Relaxed structures from a DFT study of MoF6 adsorbed on diamond(100)-(2×1), with one H on each dimer atom

They can include metastable forms and reference structures, such as a clean host or a free molecule. Learned potentials proposed many of the starting structures, and made any amorphous part.

A slab (C128F6H32Mo), relaxed in r2SCAN+rVV10 with the first 64 atoms held:
167
Lattice="10.0616 0 0 0 10.0616 0 0 0 29" pbc="T T F"
H 0 0.053 5.001
H 2.515 0.054 5
H 5.031 0.055 5
H 7.546 0.054 5
H 0 2.539 5.028
H 2.516 2.54 5.028
H 5.031 2.541 5.029
H 7.546 2.54 5.028
H 0 5.085 5
H 2.516 5.085 5
H 5.031 5.085 5.001
H 7.546 5.085 5
H 0 7.57 5.028
H 2.517 7.57 5.029
H 5.031 7.57 5.028
H 7.545 7.57 5.029
C 0 0.473 6.012
C 2.515 0.473 6.011
C 5.031 0.474 6.012
C 7.546 0.473 6.011
C 0 2.096 6.029
C 2.515 2.097 6.029
C 5.031 2.097 6.03
C 7.546 2.097 6.029
C 0 5.504 6.012
C 2.515 5.504 6.012
C 5.031 5.504 6.012
C 7.546 5.504 6.012
C 0 7.127 6.03
C 2.516 7.127 6.03
C 5.031 7.127 6.029
C 7.546 7.127 6.03
C 1.258 0.11 6.818
C 3.773 0.11 6.818
C 6.288 0.11 6.818
C 8.804 0.11 6.818
C 1.258 2.446 6.843
C 3.773 2.446 6.844
C 6.289 2.446 6.844
C 8.804 2.446 6.843
C 1.258 5.141 6.818
C 3.773 5.141 6.819
C 6.288 5.141 6.819
C 8.804 5.141 6.818
C 1.258 7.477 6.843
C 3.774 7.477 6.843
C 6.288 7.477 6.843
C 8.804 7.477 6.843
C 1.258 3.808 7.638
C 3.773 3.808 7.638
C 6.289 3.808 7.638
C 8.804 3.808 7.638
C 1.258 8.839 7.638
C 3.773 8.839 7.638
C 6.288 8.839 7.638
C 8.804 8.839 7.638
C 1.258 1.258 7.823
C 3.773 1.258 7.823
C 6.288 1.258 7.823
C 8.804 1.258 7.823
C 1.258 6.289 7.823
C 3.773 6.289 7.824
C 6.288 6.289 7.824
C 8.804 6.289 7.823
C 0 3.808 8.563
C 2.515 3.808 8.563
C 5.031 3.808 8.563
C 7.546 3.808 8.563
C 0 8.839 8.563
C 2.515 8.839 8.563
C 5.031 8.839 8.563
C 7.546 8.839 8.563
C 0 1.259 8.674
C 2.515 1.259 8.674
C 5.031 1.259 8.674
C 7.546 1.259 8.674
C 0 6.291 8.674
C 2.515 6.291 8.674
C 5.031 6.291 8.675
C 7.546 6.291 8.675
C 0 2.556 9.455
C 2.515 2.556 9.455
C 5.031 2.556 9.455
C 7.546 2.556 9.456
C 0 7.586 9.456
C 2.515 7.587 9.456
C 5.031 7.587 9.456
C 7.546 7.587 9.455
C 0 0.008 9.568
C 2.515 0.008 9.568
C 5.031 0.008 9.568
C 7.546 0.008 9.568
C 0 5.039 9.568
C 2.515 5.039 9.568
C 5.031 5.039 9.568
C 7.546 5.039 9.568
C 1.257 2.556 10.304
C 3.773 2.556 10.305
C 6.288 2.557 10.306
C 8.804 2.557 10.306
C 1.258 7.588 10.306
C 3.773 7.588 10.306
C 6.289 7.588 10.306
C 8.804 7.588 10.307
C 1.258 0.008 10.493
C 3.773 0.008 10.494
C 6.288 0.008 10.494
C 8.804 0.008 10.493
C 1.258 5.039 10.492
C 3.773 5.039 10.493
C 6.288 5.039 10.493
C 8.804 5.039 10.493
C 1.258 1.371 11.287
C 3.773 1.372 11.287
C 6.288 1.371 11.288
C 8.804 1.371 11.288
C 1.258 3.706 11.308
C 3.773 3.707 11.308
C 6.288 3.707 11.311
C 8.804 3.707 11.311
C 1.258 6.402 11.287
C 3.773 6.402 11.287
C 6.288 6.402 11.287
C 8.804 6.402 11.288
C 1.258 8.737 11.311
C 3.773 8.737 11.311
C 6.288 8.737 11.311
C 8.804 8.737 11.311
C 0.001 1.722 12.101
C 2.515 1.724 12.101
C 5.03 1.723 12.102
C 7.546 1.722 12.101
C 0.001 3.345 12.117
C 2.515 3.345 12.112
C 5.029 3.345 12.117
C 7.546 3.344 12.117
C 0.001 6.751 12.102
C 2.516 6.75 12.102
C 5.031 6.751 12.102
C 7.546 6.751 12.101
C 0 8.373 12.118
C 2.516 8.373 12.119
C 5.031 8.373 12.118
C 7.546 8.374 12.118
H 0.002 1.284 13.103
H 2.516 1.292 13.105
H 5.027 1.286 13.105
H 7.546 1.283 13.103
H 0.007 3.767 13.126
H 2.512 3.768 13.116
H 5.025 3.767 13.126
H 7.546 3.764 13.127
H 0.004 6.309 13.103
H 2.516 6.308 13.102
H 5.028 6.311 13.101
H 7.545 6.312 13.103
H 0.001 8.793 13.129
H 2.516 8.792 13.129
H 5.03 8.792 13.129
H 7.546 8.793 13.128
F 1.453 4.839 15.073
F 4.024 5.196 15.069
F 3.067 2.799 15.314
Mo 2.829 4.389 16.233
F 2.604 5.99 17.109
F 1.613 3.572 17.335
F 4.221 3.955 17.347

A slab (C128F6H32Mo), relaxed in r2SCAN+rVV10 with the first 64 atoms held:
167
Lattice="10.0616 0 0 0 10.0616 0 0 0 29" pbc="T T F"
H 0 0.053 5.001
H 2.515 0.054 5
H 5.031 0.055 5
H 7.546 0.054 5
H 0 2.539 5.028
H 2.516 2.54 5.028
H 5.031 2.541 5.029
H 7.546 2.54 5.028
H 0 5.085 5
H 2.516 5.085 5
H 5.031 5.085 5.001
H 7.546 5.085 5
H 0 7.57 5.028
H 2.517 7.57 5.029
H 5.031 7.57 5.028
H 7.545 7.57 5.029
C 0 0.473 6.012
C 2.515 0.473 6.011
C 5.031 0.474 6.012
C 7.546 0.473 6.011
C 0 2.096 6.029
C 2.515 2.097 6.029
C 5.031 2.097 6.03
C 7.546 2.097 6.029
C 0 5.504 6.012
C 2.515 5.504 6.012
C 5.031 5.504 6.012
C 7.546 5.504 6.012
C 0 7.127 6.03
C 2.516 7.127 6.03
C 5.031 7.127 6.029
C 7.546 7.127 6.03
C 1.258 0.11 6.818
C 3.773 0.11 6.818
C 6.288 0.11 6.818
C 8.804 0.11 6.818
C 1.258 2.446 6.843
C 3.773 2.446 6.844
C 6.289 2.446 6.844
C 8.804 2.446 6.843
C 1.258 5.141 6.818
C 3.773 5.141 6.819
C 6.288 5.141 6.819
C 8.804 5.141 6.818
C 1.258 7.477 6.843
C 3.774 7.477 6.843
C 6.288 7.477 6.843
C 8.804 7.477 6.843
C 1.258 3.808 7.638
C 3.773 3.808 7.638
C 6.289 3.808 7.638
C 8.804 3.808 7.638
C 1.258 8.839 7.638
C 3.773 8.839 7.638
C 6.288 8.839 7.638
C 8.804 8.839 7.638
C 1.258 1.258 7.823
C 3.773 1.258 7.823
C 6.288 1.258 7.823
C 8.804 1.258 7.823
C 1.258 6.289 7.823
C 3.773 6.289 7.824
C 6.288 6.289 7.824
C 8.804 6.289 7.823
C 0 3.809 8.563
C 2.515 3.809 8.563
C 5.031 3.808 8.563
C 7.546 3.808 8.563
C 0 8.839 8.563
C 2.515 8.839 8.563
C 5.031 8.839 8.563
C 7.546 8.839 8.563
C 0 1.26 8.674
C 2.515 1.26 8.674
C 5.031 1.26 8.674
C 7.546 1.26 8.674
C 0 6.291 8.674
C 2.515 6.291 8.675
C 5.031 6.291 8.675
C 7.546 6.291 8.675
C 0 2.556 9.455
C 2.515 2.556 9.455
C 5.031 2.556 9.455
C 7.546 2.555 9.455
C 0 7.587 9.456
C 2.515 7.587 9.456
C 5.031 7.587 9.456
C 7.546 7.587 9.456
C 0 0.008 9.568
C 2.515 0.008 9.568
C 5.031 0.008 9.568
C 7.546 0.008 9.568
C 0 5.039 9.568
C 2.515 5.039 9.568
C 5.031 5.039 9.569
C 7.546 5.039 9.568
C 1.258 2.557 10.305
C 3.773 2.558 10.305
C 6.288 2.557 10.306
C 8.804 2.557 10.306
C 1.258 7.588 10.307
C 3.773 7.588 10.307
C 6.288 7.588 10.307
C 8.804 7.588 10.307
C 1.258 0.009 10.492
C 3.773 0.009 10.492
C 6.288 0.009 10.493
C 8.804 0.009 10.493
C 1.258 5.039 10.494
C 3.773 5.039 10.494
C 6.288 5.039 10.494
C 8.804 5.039 10.493
C 1.258 1.371 11.284
C 3.773 1.371 11.284
C 6.288 1.371 11.287
C 8.805 1.371 11.287
C 1.258 3.706 11.311
C 3.773 3.706 11.311
C 6.288 3.706 11.312
C 8.804 3.706 11.31
C 1.258 6.402 11.288
C 3.773 6.402 11.288
C 6.288 6.402 11.288
C 8.804 6.402 11.288
C 1.258 8.737 11.311
C 3.773 8.738 11.311
C 6.288 8.737 11.311
C 8.804 8.737 11.311
C 0.001 1.722 12.101
C 2.515 1.719 12.096
C 5.03 1.72 12.1
C 7.546 1.721 12.101
C 0 3.344 12.117
C 2.515 3.341 12.118
C 5.03 3.342 12.118
C 7.546 3.343 12.117
C 0 6.753 12.102
C 2.515 6.753 12.102
C 5.031 6.753 12.102
C 7.546 6.752 12.101
C 0.001 8.376 12.119
C 2.515 8.376 12.119
C 5.03 8.376 12.118
C 7.546 8.375 12.118
H 0.006 1.283 13.103
H 2.516 1.27 13.089
H 5.025 1.283 13.102
H 7.547 1.282 13.103
H 0.003 3.76 13.127
H 2.514 3.755 13.13
H 5.027 3.756 13.13
H 7.548 3.762 13.128
H 0.001 6.312 13.103
H 2.515 6.313 13.104
H 5.03 6.312 13.103
H 7.547 6.312 13.103
H 0.004 8.797 13.128
H 2.513 8.799 13.127
H 5.029 8.796 13.128
H 7.547 8.795 13.128
F 1.66 0.318 15.114
F 3.55 2.122 15.19
F 1.049 2.843 15.209
Mo 2.087 1.718 16.251
F 3.129 0.577 17.244
F 0.617 1.317 17.276
F 2.507 3.129 17.346

A slab (C128F6H32Mo), relaxed in r2SCAN+rVV10 with the first 64 atoms held:
167
Lattice="10.0616 0 0 0 10.0616 0 0 0 29" pbc="T T F"
H 0 0.053 5.001
H 2.515 0.054 5
H 5.031 0.055 5
H 7.546 0.054 5
H 0 2.539 5.028
H 2.516 2.54 5.028
H 5.031 2.541 5.029
H 7.546 2.54 5.028
H 0 5.085 5
H 2.516 5.085 5
H 5.031 5.085 5.001
H 7.546 5.085 5
H 0 7.57 5.028
H 2.517 7.57 5.029
H 5.031 7.57 5.028
H 7.545 7.57 5.029
C 0 0.473 6.012
C 2.515 0.473 6.011
C 5.031 0.474 6.012
C 7.546 0.473 6.011
C 0 2.096 6.029
C 2.515 2.097 6.029
C 5.031 2.097 6.03
C 7.546 2.097 6.029
C 0 5.504 6.012
C 2.515 5.504 6.012
C 5.031 5.504 6.012
C 7.546 5.504 6.012
C 0 7.127 6.03
C 2.516 7.127 6.03
C 5.031 7.127 6.029
C 7.546 7.127 6.03
C 1.258 0.11 6.818
C 3.773 0.11 6.818
C 6.288 0.11 6.818
C 8.804 0.11 6.818
C 1.258 2.446 6.843
C 3.773 2.446 6.844
C 6.289 2.446 6.844
C 8.804 2.446 6.843
C 1.258 5.141 6.818
C 3.773 5.141 6.819
C 6.288 5.141 6.819
C 8.804 5.141 6.818
C 1.258 7.477 6.843
C 3.774 7.477 6.843
C 6.288 7.477 6.843
C 8.804 7.477 6.843
C 1.258 3.808 7.638
C 3.773 3.808 7.638
C 6.289 3.808 7.638
C 8.804 3.808 7.638
C 1.258 8.839 7.638
C 3.773 8.839 7.638
C 6.288 8.839 7.638
C 8.804 8.839 7.638
C 1.258 1.258 7.823
C 3.773 1.258 7.823
C 6.288 1.258 7.823
C 8.804 1.258 7.823
C 1.258 6.289 7.823
C 3.773 6.289 7.824
C 6.288 6.289 7.824
C 8.804 6.289 7.823
C 0 3.808 8.563
C 2.515 3.808 8.563
C 5.031 3.808 8.563
C 7.546 3.808 8.563
C 0 8.839 8.563
C 2.515 8.839 8.563
C 5.031 8.839 8.563
C 7.546 8.839 8.563
C 0 1.259 8.674
C 2.515 1.259 8.674
C 5.031 1.259 8.674
C 7.546 1.259 8.674
C 0 6.291 8.674
C 2.515 6.291 8.675
C 5.031 6.291 8.675
C 7.546 6.291 8.675
C 0 2.556 9.455
C 2.515 2.556 9.455
C 5.031 2.556 9.455
C 7.546 2.556 9.455
C 0 7.586 9.456
C 2.515 7.586 9.456
C 5.031 7.586 9.456
C 7.546 7.586 9.456
C 0 0.008 9.568
C 2.515 0.008 9.568
C 5.031 0.008 9.569
C 7.546 0.008 9.568
C 0 5.039 9.568
C 2.515 5.039 9.568
C 5.031 5.039 9.568
C 7.546 5.039 9.568
C 1.258 2.556 10.305
C 3.773 2.556 10.306
C 6.288 2.557 10.306
C 8.804 2.556 10.305
C 1.258 7.588 10.306
C 3.773 7.588 10.307
C 6.288 7.588 10.307
C 8.804 7.588 10.307
C 1.258 0.008 10.494
C 3.773 0.008 10.494
C 6.288 0.008 10.494
C 8.804 0.008 10.494
C 1.258 5.039 10.493
C 3.773 5.039 10.493
C 6.289 5.039 10.494
C 8.804 5.039 10.493
C 1.258 1.372 11.288
C 3.772 1.371 11.288
C 6.288 1.371 11.288
C 8.805 1.371 11.287
C 1.258 3.707 11.309
C 3.773 3.706 11.309
C 6.289 3.706 11.312
C 8.804 3.706 11.309
C 1.258 6.402 11.287
C 3.773 6.402 11.288
C 6.288 6.402 11.288
C 8.804 6.402 11.287
C 1.258 8.736 11.312
C 3.773 8.736 11.312
C 6.288 8.737 11.312
C 8.804 8.736 11.312
C 0 1.723 12.101
C 2.515 1.723 12.102
C 5.03 1.722 12.101
C 7.547 1.722 12.101
C 0 3.344 12.115
C 2.515 3.344 12.115
C 5.03 3.344 12.117
C 7.547 3.344 12.117
C 0 6.75 12.102
C 2.515 6.75 12.102
C 5.03 6.751 12.102
C 7.547 6.751 12.102
C 0 8.373 12.119
C 2.515 8.373 12.119
C 5.03 8.374 12.119
C 7.546 8.374 12.118
H 0.003 1.29 13.105
H 2.513 1.289 13.105
H 5.029 1.283 13.103
H 7.548 1.283 13.103
H 2.518 3.767 13.122
H 5.026 3.764 13.127
H 7.552 3.765 13.127
H 10.058 3.767 13.121
H 0.001 6.308 13.102
H 2.514 6.309 13.102
H 5.028 6.311 13.104
H 7.549 6.311 13.104
H 0.001 8.793 13.129
H 2.514 8.793 13.129
H 5.03 8.793 13.129
H 7.547 8.793 13.129
F 1.243 2.667 15.095
F 2.52 4.931 15.228
F 9.98 4.906 15.217
Mo 1.223 4.107 16.263
F 9.973 3.281 17.245
F 2.544 3.309 17.256
F 1.203 5.556 17.393

A slab (C128F6H32Mo), relaxed in r2SCAN+rVV10 with the first 64 atoms held:
167
Lattice="10.0616 0 0 0 10.0616 0 0 0 29" pbc="T T F"
H 0 0.053 5.001
H 2.515 0.054 5
H 5.031 0.055 5
H 7.546 0.054 5
H 0 2.539 5.028
H 2.516 2.54 5.028
H 5.031 2.541 5.029
H 7.546 2.54 5.028
H 0 5.085 5
H 2.516 5.085 5
H 5.031 5.085 5.001
H 7.546 5.085 5
H 0 7.57 5.028
H 2.517 7.57 5.029
H 5.031 7.57 5.028
H 7.545 7.57 5.029
C 0 0.473 6.012
C 2.515 0.473 6.011
C 5.031 0.474 6.012
C 7.546 0.473 6.011
C 0 2.096 6.029
C 2.515 2.097 6.029
C 5.031 2.097 6.03
C 7.546 2.097 6.029
C 0 5.504 6.012
C 2.515 5.504 6.012
C 5.031 5.504 6.012
C 7.546 5.504 6.012
C 0 7.127 6.03
C 2.516 7.127 6.03
C 5.031 7.127 6.029
C 7.546 7.127 6.03
C 1.258 0.11 6.818
C 3.773 0.11 6.818
C 6.288 0.11 6.818
C 8.804 0.11 6.818
C 1.258 2.446 6.843
C 3.773 2.446 6.844
C 6.289 2.446 6.844
C 8.804 2.446 6.843
C 1.258 5.141 6.818
C 3.773 5.141 6.819
C 6.288 5.141 6.819
C 8.804 5.141 6.818
C 1.258 7.477 6.843
C 3.774 7.477 6.843
C 6.288 7.477 6.843
C 8.804 7.477 6.843
C 1.258 3.808 7.638
C 3.773 3.808 7.638
C 6.289 3.808 7.638
C 8.804 3.808 7.638
C 1.258 8.839 7.638
C 3.773 8.839 7.638
C 6.288 8.839 7.638
C 8.804 8.839 7.638
C 1.258 1.258 7.823
C 3.773 1.258 7.823
C 6.288 1.258 7.823
C 8.804 1.258 7.823
C 1.258 6.289 7.823
C 3.773 6.289 7.824
C 6.288 6.289 7.824
C 8.804 6.289 7.823
C 0 3.808 8.562
C 2.515 3.808 8.563
C 5.031 3.808 8.563
C 7.546 3.808 8.563
C 0 8.839 8.563
C 2.515 8.839 8.563
C 5.031 8.839 8.563
C 7.546 8.839 8.563
C 0 1.259 8.674
C 2.515 1.259 8.674
C 5.031 1.259 8.674
C 7.546 1.259 8.674
C 0 6.291 8.674
C 2.515 6.291 8.674
C 5.031 6.291 8.675
C 7.546 6.291 8.674
C 0 2.556 9.454
C 2.516 2.556 9.454
C 5.031 2.556 9.455
C 7.546 2.556 9.454
C 0 7.586 9.455
C 2.515 7.587 9.455
C 5.031 7.587 9.455
C 7.546 7.587 9.455
C 0 0.008 9.568
C 2.515 0.008 9.568
C 5.031 0.008 9.568
C 7.546 0.008 9.568
C 0 5.039 9.568
C 2.515 5.039 9.568
C 5.031 5.039 9.568
C 7.546 5.039 9.568
C 1.258 2.556 10.304
C 3.773 2.557 10.306
C 6.289 2.557 10.306
C 8.804 2.556 10.304
C 1.258 7.588 10.306
C 3.773 7.588 10.306
C 6.288 7.588 10.306
C 8.804 7.588 10.306
C 1.258 0.008 10.493
C 3.773 0.008 10.493
C 6.289 0.008 10.493
C 8.804 0.008 10.493
C 1.258 5.039 10.493
C 3.773 5.039 10.493
C 6.289 5.039 10.493
C 8.804 5.039 10.492
C 1.257 1.371 11.286
C 3.773 1.371 11.287
C 6.289 1.371 11.287
C 8.804 1.371 11.286
C 1.258 3.706 11.308
C 3.772 3.706 11.311
C 6.289 3.706 11.311
C 8.804 3.706 11.308
C 1.258 6.402 11.287
C 3.773 6.402 11.287
C 6.289 6.402 11.287
C 8.804 6.402 11.287
C 1.258 8.737 11.31
C 3.773 8.737 11.311
C 6.289 8.737 11.311
C 8.804 8.737 11.31
C 0 1.723 12.1
C 2.515 1.722 12.101
C 5.031 1.722 12.101
C 7.547 1.722 12.101
C 0 3.344 12.112
C 2.514 3.344 12.117
C 5.031 3.344 12.117
C 7.547 3.344 12.117
C 0 6.751 12.102
C 2.515 6.751 12.102
C 5.031 6.752 12.101
C 7.547 6.751 12.102
C 0 8.374 12.117
C 2.515 8.374 12.117
C 5.031 8.374 12.117
C 7.547 8.373 12.117
H 0 1.291 13.104
H 2.513 1.283 13.102
H 5.031 1.283 13.102
H 7.549 1.284 13.103
H 0 3.764 13.117
H 2.508 3.764 13.126
H 5.031 3.763 13.127
H 7.554 3.766 13.125
H 0 6.311 13.101
H 2.511 6.312 13.102
H 5.031 6.313 13.103
H 7.551 6.311 13.102
H 0 8.794 13.127
H 2.514 8.794 13.127
H 5.031 8.793 13.127
H 7.547 8.793 13.127
F 1.301 5.041 14.985
F 8.755 5.049 14.992
F 10.05 2.817 15.4
Mo 10.06 4.494 16.197
F 0.005 6.183 16.931
F 1.323 3.937 17.339
F 8.737 3.948 17.348

A slab (C128F6H32Mo), relaxed in r2SCAN+rVV10 with the first 64 atoms held:
167
Lattice="10.0616 0 0 0 10.0616 0 0 0 29" pbc="T T F"
H 0 0.053 5.001
H 2.515 0.054 5
H 5.031 0.055 5
H 7.546 0.054 5
H 0 2.539 5.028
H 2.516 2.54 5.028
H 5.031 2.541 5.029
H 7.546 2.54 5.028
H 0 5.085 5
H 2.516 5.085 5
H 5.031 5.085 5.001
H 7.546 5.085 5
H 0 7.57 5.028
H 2.517 7.57 5.029
H 5.031 7.57 5.028
H 7.545 7.57 5.029
C 0 0.473 6.012
C 2.515 0.473 6.011
C 5.031 0.474 6.012
C 7.546 0.473 6.011
C 0 2.096 6.029
C 2.515 2.097 6.029
C 5.031 2.097 6.03
C 7.546 2.097 6.029
C 0 5.504 6.012
C 2.515 5.504 6.012
C 5.031 5.504 6.012
C 7.546 5.504 6.012
C 0 7.127 6.03
C 2.516 7.127 6.03
C 5.031 7.127 6.029
C 7.546 7.127 6.03
C 1.258 0.11 6.818
C 3.773 0.11 6.818
C 6.288 0.11 6.818
C 8.804 0.11 6.818
C 1.258 2.446 6.843
C 3.773 2.446 6.844
C 6.289 2.446 6.844
C 8.804 2.446 6.843
C 1.258 5.141 6.818
C 3.773 5.141 6.819
C 6.288 5.141 6.819
C 8.804 5.141 6.818
C 1.258 7.477 6.843
C 3.774 7.477 6.843
C 6.288 7.477 6.843
C 8.804 7.477 6.843
C 1.258 3.808 7.638
C 3.773 3.808 7.638
C 6.289 3.808 7.638
C 8.804 3.808 7.638
C 1.258 8.839 7.638
C 3.773 8.839 7.638
C 6.288 8.839 7.638
C 8.804 8.839 7.638
C 1.258 1.258 7.823
C 3.773 1.258 7.823
C 6.288 1.258 7.823
C 8.804 1.258 7.823
C 1.258 6.289 7.823
C 3.773 6.289 7.824
C 6.288 6.289 7.824
C 8.804 6.289 7.823
C 0 3.808 8.562
C 2.515 3.808 8.563
C 5.031 3.808 8.563
C 7.546 3.808 8.563
C 0 8.839 8.563
C 2.515 8.839 8.563
C 5.031 8.839 8.563
C 7.546 8.839 8.563
C 0 1.259 8.674
C 2.515 1.259 8.674
C 5.031 1.259 8.674
C 7.546 1.259 8.674
C 0 6.291 8.674
C 2.515 6.291 8.674
C 5.031 6.291 8.675
C 7.546 6.291 8.674
C 0 2.556 9.454
C 2.515 2.556 9.454
C 5.031 2.556 9.454
C 7.546 2.556 9.455
C 0 7.587 9.455
C 2.515 7.587 9.455
C 5.031 7.587 9.455
C 7.546 7.587 9.455
C 0 0.008 9.568
C 2.515 0.008 9.568
C 5.031 0.008 9.568
C 7.546 0.008 9.568
C 0 5.039 9.568
C 2.515 5.039 9.568
C 5.031 5.039 9.568
C 7.546 5.039 9.568
C 1.257 2.556 10.304
C 3.773 2.556 10.304
C 6.288 2.557 10.306
C 8.804 2.557 10.305
C 1.258 7.588 10.306
C 3.773 7.588 10.306
C 6.288 7.588 10.306
C 8.804 7.588 10.306
C 1.258 0.008 10.493
C 3.773 0.008 10.493
C 6.288 0.008 10.493
C 8.804 0.008 10.493
C 1.258 5.039 10.492
C 3.773 5.039 10.492
C 6.288 5.039 10.493
C 8.804 5.039 10.493
C 1.258 1.372 11.286
C 3.773 1.372 11.287
C 6.288 1.371 11.287
C 8.804 1.371 11.287
C 1.258 3.706 11.307
C 3.773 3.706 11.308
C 6.288 3.706 11.31
C 8.805 3.706 11.31
C 1.258 6.402 11.287
C 3.773 6.402 11.287
C 6.288 6.402 11.287
C 8.804 6.402 11.287
C 1.258 8.736 11.311
C 3.773 8.736 11.311
C 6.288 8.737 11.311
C 8.804 8.736 11.311
C 0.001 1.723 12.101
C 2.515 1.724 12.1
C 5.03 1.723 12.101
C 7.546 1.722 12.1
C 0.001 3.345 12.117
C 2.515 3.345 12.112
C 5.03 3.345 12.117
C 7.546 3.344 12.117
C 0 6.751 12.102
C 2.515 6.75 12.102
C 5.031 6.751 12.102
C 7.546 6.751 12.101
C 0 8.373 12.118
C 2.515 8.373 12.118
C 5.031 8.373 12.118
C 7.546 8.374 12.117
H 0.003 1.285 13.103
H 2.515 1.294 13.105
H 5.028 1.285 13.103
H 7.546 1.283 13.102
H 0.007 3.767 13.125
H 2.515 3.767 13.116
H 5.024 3.767 13.125
H 7.546 3.764 13.126
H 0.005 6.31 13.102
H 2.515 6.309 13.101
H 5.027 6.31 13.102
H 7.546 6.312 13.102
H 0.001 8.793 13.128
H 2.515 8.792 13.128
H 5.03 8.793 13.128
H 7.546 8.793 13.127
F 1.227 5.016 14.98
F 3.827 5.059 14.98
F 2.568 2.807 15.384
Mo 2.536 4.481 16.188
F 2.507 6.165 16.939
F 1.218 3.906 17.327
F 3.874 3.956 17.329
